Relaxed structures: Al0.0625Ga0.9375As0.5625Sb0.4375/GaAs0.5Sb0.5 on InP(001)

Each layer is strained to the substrate's lattice, and an alloy is one quasirandom cell.

A superlattice of the two layers (Al2As29Ga46Sb19), relaxed in r2SCAN:
96
Lattice="8.3226 0 0 0 8.3226 0 0 0 35.0726" pbc="T T T"
Al 8.298 0.009 0.749
Ga 4.256 4.046 0.703
Ga 8.229 4.159 0.68
Ga 4.189 0.095 0.778
As 2.083 0.036 2.122
As 6.243 0.026 2.159
Sb 2.085 4.139 2.168
As 6.238 4.13 2.173
Ga 6.166 6.263 3.517
Ga 6.252 2.051 3.602
Ga 2.172 6.365 3.569
Ga 2.068 1.971 3.659
As 4.17 2.037 4.999
As 8.312 2.017 5.034
As 4.178 6.296 4.995
Sb 8.32 6.278 5.047
Ga 4.16 4.164 6.298
Ga 0.005 4.036 6.422
Ga 4.174 0.013 6.478
Ga 8.311 0.1 6.595
As 2.115 0.042 7.941
As 6.207 0.044 7.929
Sb 2.122 4.134 7.935
Sb 6.204 4.133 7.932
Ga 6.238 6.363 9.345
Ga 2.083 6.345 9.371
Ga 2.193 1.993 9.479
Ga 6.134 1.971 9.459
Sb 4.175 6.281 10.942
As 4.178 2.017 10.956
Sb 8.311 2.027 10.954
Sb 8.306 6.304 10.95
Ga 4.246 4.048 12.362
Ga 4.159 0.089 12.499
Ga 8.213 4.162 12.464
Al 0.008 0.008 12.641
As 6.199 0.027 13.919
Sb 2.108 4.139 13.897
As 6.192 4.129 13.899
As 2.129 0.037 13.966
Ga 6.216 2.062 15.349
Ga 6.132 6.253 15.258
Ga 2.211 6.324 15.361
Ga 2.098 2.016 15.454
As 8.286 2.046 16.761
As 4.191 2.062 16.811
As 4.205 6.266 16.807
Sb 8.3 6.257 16.758
Ga 4.19 0.009 18.24
Ga 8.239 4.046 18.184
Ga 4.247 4.159 18.166
Ga 8.292 0.096 18.267
As 2.075 0.037 19.624
As 6.247 4.131 19.631
As 6.243 0.028 19.659
Sb 2.077 4.139 19.668
Ga 6.309 6.241 20.986
Ga 6.231 2.077 21.073
Ga 1.988 6.365 21.075
Ga 2.095 1.972 21.165
As 4.193 2.037 22.523
As 8.295 2.05 22.486
Sb 4.179 6.267 22.539
As 8.283 6.279 22.48
Ga 8.317 4.162 23.824
Ga 8.23 0.008 23.928
Ga 4.159 4.037 23.951
Ga 4.271 0.107 24.054
Sb 2.052 0.034 25.487
As 6.288 0.044 25.466
Sb 2.039 4.121 25.476
Sb 6.277 4.134 25.473
Ga 6.248 6.363 26.897
Ga 6.347 1.975 27.011
Ga 2.083 6.236 27.011
Ga 1.96 2.078 27.125
Sb 4.188 2.049 28.548
Sb 4.202 6.278 28.545
Sb 8.289 6.265 28.533
As 8.279 2.037 28.552
Ga 8.207 4.051 29.972
Ga 0.002 0.089 30.079
Ga 4.293 4.16 30.085
Ga 4.151 0.006 30.19
As 2.037 0.036 31.544
As 6.278 0.027 31.495
Sb 2.05 4.139 31.476
As 6.291 4.128 31.526
Ga 6.349 6.263 32.849
Ga 6.264 2.051 32.942
Ga 1.951 6.321 32.944
Ga 2.064 2.018 33.035
As 4.196 2.046 34.349
Sb 4.183 6.256 34.346
As 8.29 2.058 34.4
As 8.277 6.271 34.396
